Relaxed structures: CdS0.375Se0.5625Te0.0625/ZnTe on ZnTe(001)

Each layer is strained to the substrate's lattice, and an alloy is one quasirandom cell.

Bulk CdS0.375Se0.5625Te0.0625, strained in its (001) plane (16 Cd, 6 S, 9 Se and 1 Te atoms), relaxed in r2SCAN+rVV10:
32
Lattice="8.6083 0 0 0 8.6083 0 0 0 11.9564" pbc="T T T"
Cd 0.006 -0.001 0.742
Cd 0.065 4.306 0.676
Cd 4.303 0.009 0.825
Cd 4.239 4.297 0.756
S 2.14 0.02 2.172
S 6.471 0.023 2.164
S 2.137 4.283 2.176
Se 6.471 4.283 2.171
Cd 2.232 6.457 3.52
Cd 2.152 2.149 3.605
Cd 6.369 6.523 3.587
Cd 6.455 2.086 3.674
Se 0.022 2.126 5.18
Se 4.281 2.129 5.193
Te 0.019 6.476 5.193
Se 4.278 6.479 5.2
Cd 4.3 4.3 6.721
Cd 4.237 0.005 6.79
Cd 0 4.209 6.785
Cd 0.065 0.09 6.853
S 2.158 0.014 8.292
Se 6.449 0.014 8.283
Se 2.159 4.292 8.297
Se 6.447 4.291 8.292
Cd 2.088 6.522 9.745
Cd 2.095 2.088 9.768
Cd 6.518 2.149 9.838
Cd 6.526 6.46 9.812
Se 4.284 2.13 11.236
Se 4.285 6.48 11.234
S 0.025 2.131 11.264
S 0.025 6.478 11.258

A superlattice of the two layers (24 Cd, 9 S, 13 Se, 26 Te and 24 Zn atoms), relaxed in r2SCAN:
96
Lattice="8.6083 0 0 0 8.6083 0 0 0 36.2037" pbc="T T T"
Cd 4.303 0.031 0.742
Cd 4.249 4.273 0.695
Cd 0.001 0.009 0.798
Cd 0.056 4.298 0.752
S 2.177 0.027 2.167
S 6.43 0.033 2.166
S 2.178 4.275 2.181
Se 6.43 4.279 2.196
Cd 2.249 6.458 3.518
Cd 2.172 2.147 3.619
Cd 6.344 6.532 3.594
Cd 6.436 2.084 3.698
Se 0.024 2.124 5.169
Se 4.278 2.128 5.226
Te 0.017 6.476 5.166
Se 4.272 6.482 5.221
Cd 4.3 4.305 6.735
Cd 4.235 0.002 6.812
Cd 0.064 0.082 6.838
Cd 8.605 4.213 6.769
S 2.147 0.012 8.29
Se 6.457 0.011 8.282
Se 2.149 4.295 8.293
Se 6.454 4.293 8.292
Cd 2.085 6.521 9.742
Cd 2.091 2.091 9.761
Cd 6.525 2.147 9.834
Cd 6.527 6.46 9.814
Se 4.283 2.127 11.223
Se 4.282 6.483 11.232
S 0.027 2.129 11.261
S 0.026 6.481 11.258
Cd 0.072 4.307 12.623
Cd 4.234 4.294 12.699
Cd 0.008 8.607 12.702
Cd 4.302 0.014 12.782
S 2.139 0.023 14.136
S 6.473 0.026 14.12
S 2.137 4.28 14.133
Se 6.472 4.28 14.103
Cd 2.225 6.455 15.481
Cd 6.375 6.51 15.525
Cd 6.465 2.1 15.618
Cd 2.144 2.151 15.569
Se 4.291 2.144 17.14
Se 0.014 2.146 17.165
Te 0.01 6.46 17.158
Se 4.288 6.463 17.151
Zn 4.302 4.295 18.434
Zn 4.29 0.008 18.451
Zn 0.017 0.098 18.543
Zn 0.002 4.204 18.533
Te 2.176 0.016 20.022
Te 6.435 0.016 19.996
Te 2.177 4.287 20.003
Te 6.432 4.287 19.997
Zn 2.174 2.156 21.543
Zn 6.438 2.151 21.53
Zn 2.153 6.452 21.513
Zn 6.455 6.457 21.502
Te 8.607 2.153 23.034
Te 4.307 6.455 23.034
Te 8.606 6.454 23.028
Te 4.309 2.153 23.073
Zn -0.001 4.304 24.558
Zn 4.307 4.316 24.569
Zn 0 8.607 24.557
Zn 4.306 8.597 24.568
Te 2.151 4.306 26.081
Te 6.46 4.306 26.082
Te 2.15 8.606 26.082
Te 6.46 8.606 26.083
Zn 2.153 2.152 27.604
Zn 6.456 2.153 27.603
Zn 2.152 6.456 27.604
Zn 6.457 6.455 27.603
Te 4.306 2.154 29.123
Te 8.607 2.154 29.12
Te 4.306 6.454 29.118
Te 8.607 6.453 29.114
Zn 4.306 4.307 30.646
Zn 8.607 4.309 30.638
Zn 4.312 8.605 30.638
Zn 8.601 8.602 30.627
Te 2.147 8.602 32.135
Te 2.148 4.312 32.154
Te 6.461 4.313 32.16
Te 6.461 8.599 32.157
Zn 2.14 2.145 33.648
Zn 6.47 2.153 33.662
Zn 2.147 6.466 33.676
Zn 6.459 6.456 33.699
Te 4.298 2.138 35.127
Te 0.007 2.14 35.181
Te 0.008 6.47 35.202
Te 4.295 6.469 35.183
